Relaxed surfaces of Mn3Co4Ge (I4/mmm)

Miller indices refer to the conventional cell with roughly a = 4.0 Å, c = 11.5 Å. A slab's termination, or an adsorbate's site, needn't be the most stable one. Unless it was free, the lattice is the bulk crystal's, which may come from another functional.

A (100) slab with Co8Ge8 beyond the crystal's formula (Co24Ge12Mn12, net moment 64.3 μB), relaxed in r2SCAN:
48
Lattice="4.0165 0 0 0 11.3935 0 0 0 24.3212" pbc="T T F"
Ge 0 0 6.96
Co 2.008 1.369 7.099
Co 2.008 4.255 7.088
Co 2.008 7.138 7.088
Co 2.008 10.024 7.099
Ge 0 2.821 7.176
Ge 0 5.697 7.168
Ge 0 8.573 7.176
Co 0 1.368 9.105
Mn 2.008 2.817 9.121
Co 0 4.258 9.121
Mn 2.008 5.697 9.109
Co 0 7.135 9.121
Mn 2.008 8.577 9.121
Co 0 10.026 9.105
Ge 2.008 0 9.24
Mn 0 2.856 11.15
Co 2.008 4.265 11.126
Ge 0 5.697 11.148
Co 2.008 7.129 11.126
Mn 0 8.538 11.15
Mn 0 0 11.187
Co 2.008 1.434 11.162
Co 2.008 9.959 11.162
Mn 2.008 5.697 13.135
Ge 2.008 0 13.173
Co 0 1.432 13.195
Mn 2.008 2.841 13.172
Co 0 4.262 13.159
Co 0 7.131 13.159
Mn 2.008 8.552 13.172
Co 0 9.961 13.195
Ge 0 5.697 15.081
Mn 0 0 15.212
Co 2.008 1.439 15.2
Mn 0 2.88 15.2
Co 2.008 4.329 15.216
Co 2.008 7.064 15.216
Mn 0 8.514 15.2
Co 2.008 9.955 15.2
Ge 2.008 2.876 17.145
Ge 2.008 8.518 17.145
Ge 2.008 0 17.153
Co 0 1.441 17.233
Co 0 4.328 17.222
Co 0 7.066 17.222
Co 0 9.952 17.233
Ge 2.008 5.697 17.361

A (100) slab with Co8Ge6Mn2 beyond the crystal's formula (Co24Ge10Mn14, net moment 72.8 μB), relaxed in r2SCAN:
48
Lattice="4.0165 0 0 0 11.3935 0 0 0 24.3212" pbc="T T F"
Mn 0 0 7.127
Co 2.008 1.462 7.089
Co 2.008 4.266 7.082
Co 2.008 7.128 7.082
Co 2.008 9.931 7.089
Ge 0 2.767 7.181
Ge 0 5.697 7.188
Ge 0 8.627 7.181
Ge 2.008 0 9.131
Mn 2.008 2.833 9.134
Co 0 4.256 9.121
Mn 2.008 5.697 9.11
Co 0 7.138 9.121
Mn 2.008 8.56 9.134
Co 0 1.41 9.165
Co 0 9.984 9.165
Co 2.008 1.426 11.147
Co 2.008 4.27 11.133
Co 2.008 7.124 11.133
Co 2.008 9.967 11.147
Mn 0 0 11.181
Mn 0 2.862 11.166
Ge 0 5.697 11.157
Mn 0 8.532 11.166
Mn 2.008 5.697 13.141
Ge 2.008 0 13.164
Co 0 1.427 13.188
Mn 2.008 2.835 13.155
Co 0 4.27 13.174
Co 0 7.123 13.174
Mn 2.008 8.558 13.155
Co 0 9.967 13.188
Mn 0 0 15.211
Co 2.008 1.441 15.2
Mn 0 2.863 15.187
Co 2.008 4.287 15.156
Ge 0 5.697 15.19
Co 2.008 7.107 15.156
Mn 0 8.53 15.187
Co 2.008 9.953 15.2
Ge 2.008 0 17.134
Ge 2.008 2.93 17.14
Ge 2.008 8.464 17.14
Co 0 1.431 17.239
Co 0 4.235 17.233
Mn 2.008 5.697 17.194
Co 0 7.159 17.233
Co 0 9.963 17.239

A (100) slab with Co4Ge3Mn beyond the crystal's formula (Co24Ge8Mn16, net moment 82.7 μB), relaxed in r2SCAN:
48
Lattice="4.0165 0 0 0 11.3935 0 0 0 24.3212" pbc="T T F"
Ge 0 0 6.895
Mn 0 2.824 7.077
Co 2.008 4.325 7.108
Co 2.008 7.068 7.108
Mn 0 8.569 7.077
Co 2.008 1.292 7.167
Ge 0 5.697 7.166
Co 2.008 10.101 7.167
Co 0 1.368 9.066
Mn 2.008 2.834 9.101
Co 0 4.253 9.104
Mn 2.008 5.697 9.138
Co 0 7.141 9.104
Mn 2.008 8.56 9.101
Co 0 10.026 9.066
Ge 2.008 0 9.343
Mn 0 2.854 11.132
Co 2.008 4.259 11.143
Ge 0 5.697 11.116
Co 2.008 7.135 11.143
Mn 0 8.539 11.132
Mn 0 0 11.181
Co 2.008 1.446 11.188
Co 2.008 9.947 11.188
Co 0 4.25 13.134
Mn 2.008 5.697 13.14
Co 0 7.143 13.134
Ge 2.008 0 13.205
Co 0 1.438 13.178
Mn 2.008 2.842 13.189
Mn 2.008 8.551 13.189
Co 0 9.956 13.178
Ge 0 5.697 14.978
Mn 0 0 15.183
Co 2.008 1.444 15.217
Mn 0 2.863 15.22
Mn 0 8.531 15.22
Co 2.008 9.949 15.217
Co 2.008 4.329 15.255
Co 2.008 7.065 15.255
Ge 2.008 0 17.155
Co 0 1.372 17.213
Mn 2.008 2.872 17.245
Co 0 4.405 17.154
Co 0 6.989 17.154
Mn 2.008 8.521 17.245
Co 0 10.022 17.213
Ge 2.008 5.697 17.426

A (100) slab with Ge5Mn3 beyond the crystal's formula (Co20Ge10Mn18, net moment 86.2 μB), relaxed in r2SCAN:
48
Lattice="4.0165 0 0 0 11.3935 0 0 0 24.3212" pbc="T T F"
Mn 0 0 6.807
Ge 2.008 1.688 6.859
Ge 2.008 9.706 6.859
Mn 0 3.069 7.002
Mn 0 8.324 7.002
Co 2.008 4.381 7.147
Ge 0 5.697 7.067
Co 2.008 7.013 7.147
Co 0 1.411 8.942
Co 0 9.983 8.942
Co 0 4.283 9.119
Co 0 7.11 9.119
Mn 2.008 2.885 9.156
Mn 2.008 5.697 9.191
Mn 2.008 8.509 9.156
Ge 2.008 0 9.294
Mn 0 0 11.109
Co 2.008 1.446 11.147
Mn 0 2.861 11.132
Mn 0 8.533 11.132
Co 2.008 9.947 11.147
Co 2.008 4.273 11.178
Ge 0 5.697 11.167
Co 2.008 7.12 11.178
Co 0 1.423 13.143
Co 0 9.97 13.143
Ge 2.008 0 13.154
Mn 2.008 2.836 13.189
Co 0 4.251 13.174
Mn 2.008 5.697 13.212
Co 0 7.143 13.174
Mn 2.008 8.557 13.189
Ge 0 5.697 15.027
Mn 0 0 15.13
Co 2.008 1.413 15.202
Mn 0 2.812 15.165
Mn 0 8.581 15.165
Co 2.008 9.98 15.202
Co 2.008 4.286 15.379
Co 2.008 7.107 15.379
Co 0 1.316 17.174
Co 0 10.078 17.174
Ge 2.008 0 17.255
Mn 2.008 2.627 17.319
Mn 2.008 8.766 17.319
Ge 0 4.009 17.462
Mn 2.008 5.697 17.515
Ge 0 7.385 17.462
